Relaxed point defects in GeVO4 (I41md)

Each is one defect in a periodic cell, named by the atoms that it adds and removes. Nearby atoms may have rearranged, and its site needn't be the most stable one. Unless it was free, the lattice is the bulk crystal's, which may come from another functional.

One Ge vacancy (Ge15O64V16), relaxed in r2SCAN+U:
95
Lattice="-6.2373 6.2373 -5.8971 -6.2373 -6.2373 -5.8971 -6.2373 -6.2373 5.8971" pbc="T T T"
O -12.474 -1.213 -10.331
O -10.608 0.022 -8.79
O -15.55 -4.343 -7.404
O -9.398 -4.343 -7.404
V -12.475 -3.119 -7.438
O -9.399 -1.895 -7.405
Ge -9.353 -0.014 -7.373
O -9.306 1.891 -7.381
O -12.474 -1.269 -7.319
O -7.524 -3.119 -6.068
Ge -12.475 -6.187 -5.914
V -15.538 -3.117 -5.887
V -9.414 -3.117 -5.887
Ge -12.475 -0.051 -5.914
O -10.565 -0.004 -5.927
O -8.125 -0.019 -5.917
O -13.717 -3.119 -5.827
O -11.233 -3.119 -5.827
O -7.468 3.118 -5.832
O -12.474 -7.443 -4.479
O -12.475 -5.017 -4.454
O -12.475 -1.221 -4.454
V -15.596 -6.249 -4.434
V -9.353 -6.249 -4.434
O -6.238 -5.088 -4.384
O -15.636 -4.344 -4.352
O -9.312 -4.344 -4.352
Ge -12.476 -3.119 -4.415
O -9.312 -1.895 -4.353
O -6.237 -1.15 -4.383
V -9.353 0.013 -4.433
O -6.237 1.213 -4.434
O -9.352 1.87 -4.362
Ge -6.237 3.118 -4.416
V -12.474 -6.268 -2.969
V -6.237 -6.067 -3.046
O -13.679 -3.119 -2.978
O -11.271 -3.119 -2.979
V -6.237 -0.17 -3.046
O -7.461 3.118 -2.997
O -5.013 3.118 -2.997
Ge -15.559 -9.357 -2.934
Ge -9.39 -9.357 -2.934
O -14.364 -6.234 -2.904
O -10.585 -6.234 -2.904
O -8.104 -6.215 -2.893
Ge -15.538 -3.12 -2.929
Ge -9.412 -3.12 -2.929
O -10.585 -0.005 -2.904
O -8.104 -0.024 -2.893
O -4.371 -0.023 -2.893
O -7.513 -3.119 -2.734
O -4.962 -3.12 -2.735
V -6.237 -3.119 -1.661
O -9.313 -8.132 -1.508
Ge -9.358 -6.252 -1.476
O -6.237 -5.051 -1.466
O -9.406 -4.346 -1.484
O -9.406 -1.892 -1.485
O -3.069 -1.892 -1.485
O -6.237 -1.187 -1.467
Ge -9.358 0.015 -1.476
Ge -3.116 0.015 -1.476
O -12.474 -7.442 -1.43
O -12.475 -4.989 -1.444
V -12.474 -3.119 -1.449
O -12.474 -1.25 -1.443
O -6.237 1.268 -1.423
V -12.475 -9.356 -1.255
O -11.188 -9.356 -0.169
O -10.587 -6.256 -0.02
Ge -12.474 -6.18 -0.037
O -8.147 -6.242 -0.03
V -9.312 -3.117 -0.012
O -7.47 -3.119 0.041
O -5.004 -3.119 0.042
V -3.162 -3.117 -0.012
Ge -12.474 -0.058 -0.036
O -10.587 0.018 -0.02
O -8.147 0.003 -0.03
O -4.328 0.004 -0.03
O -1.888 0.018 -0.02
O -11.243 -3.119 0.065
O -6.237 -5.032 1.418
O -9.4 -8.132 1.544
V -9.358 -6.225 1.464
O -9.359 -4.367 1.535
Ge -6.237 -3.119 1.507
O -9.359 -1.872 1.534
O -3.115 -1.872 1.534
V -6.237 -6.206 2.928
O -7.444 -3.119 2.941
O -5.03 -3.119 2.941
O -8.127 -6.242 2.993
O -6.237 -5.033 4.467

One O vacancy (Ge16O63V16), relaxed in r2SCAN+U:
95
Lattice="-6.2373 6.2373 -5.8971 -6.2373 -6.2373 -5.8971 -6.2373 -6.2373 5.8971" pbc="T T T"
O -12.458 -1.214 -10.334
Ge -15.593 -3.132 -8.819
O -10.566 0.077 -8.723
O -9.356 -4.384 -7.408
O -15.593 -4.342 -7.392
V -12.468 -3.137 -7.383
O -9.356 -2.011 -7.39
O -12.457 -1.243 -7.315
Ge -9.356 -0.248 -7.349
O -10.561 0.091 -5.994
O -8.151 0.091 -5.994
O -16.803 -6.225 -5.899
O -14.383 -6.225 -5.899
V -9.356 -3.201 -5.854
Ge -12.466 0.007 -5.915
O -7.436 3.097 -5.854
O -11.234 -3.15 -5.844
O -7.478 -3.15 -5.844
O -13.713 -3.128 -5.838
V -9.356 -6.266 -4.455
O -12.454 -1.218 -4.472
O -6.258 -1.218 -4.472
O -6.239 1.205 -4.457
O -12.491 -7.452 -4.436
V -15.593 -6.224 -4.386
O -12.472 -5.03 -4.448
O -6.24 -5.03 -4.448
Ge -12.467 -3.123 -4.425
Ge -6.245 -3.123 -4.425
O -9.356 -1.931 -4.404
V -9.356 0.014 -4.401
Ge -6.235 3.11 -4.422
O -9.356 -4.388 -4.346
O -15.593 -4.317 -4.342
O -9.356 1.936 -4.327
V -12.438 -6.23 -2.952
V -6.274 -6.23 -2.952
O -13.729 -3.133 -2.969
O -11.271 -3.115 -2.985
Ge -9.356 -3.104 -2.966
O -7.44 -3.115 -2.985
O -4.983 -3.133 -2.969
V -12.434 -0.007 -2.967
V -6.278 -0.007 -2.967
O -7.441 3.122 -2.967
O -5.015 3.099 -2.98
O -10.598 -6.239 -2.877
O -8.114 -6.239 -2.877
O -4.351 -0.041 -2.909
O -14.383 -6.16 -2.826
O -10.607 -0.002 -2.845
O -8.105 -0.002 -2.845
V -12.482 -9.374 -1.486
O -9.356 -8.139 -1.504
Ge -9.356 -6.217 -1.465
O -9.356 -4.307 -1.513
V -12.481 -3.11 -1.463
V -6.231 -3.11 -1.463
O -3.119 -2.024 -1.541
O -9.356 -1.89 -1.512
Ge -3.119 -0.019 -1.504
O -12.492 -7.481 -1.418
O -12.433 -4.99 -1.43
O -6.279 -4.99 -1.43
O -12.462 -1.244 -1.41
O -6.25 -1.244 -1.41
Ge -9.356 0.002 -1.442
O -6.226 1.233 -1.409
V -9.356 -9.355 -0.046
Ge -12.484 -6.23 -0.018
O -10.573 -6.212 -0.039
O -8.139 -6.212 -0.039
V -9.356 -3.08 -0.04
O -5.038 -3.14 0.043
O -4.328 -0.052 -0.048
O -1.909 -0.052 -0.048
Ge -12.469 -0.01 0.003
Ge -6.243 -0.01 0.003
O -11.236 -9.366 0.059
O -11.213 -3.107 0.072
O -7.498 -3.107 0.072
V -3.119 -3.063 0.121
O -9.356 -8.051 1.407
O -6.236 -5.032 1.44
V -9.356 -6.153 1.456
O -9.356 -4.336 1.519
Ge -6.239 -3.128 1.475
O -9.356 -1.848 1.576
O -3.119 -1.85 1.598
Ge -9.356 -9.153 2.779
Ge -9.356 -3.164 2.947
O -7.459 -3.138 2.917
O -5.033 -3.115 2.931
O -8.123 -6.279 2.988
O -6.249 -5.005 4.488
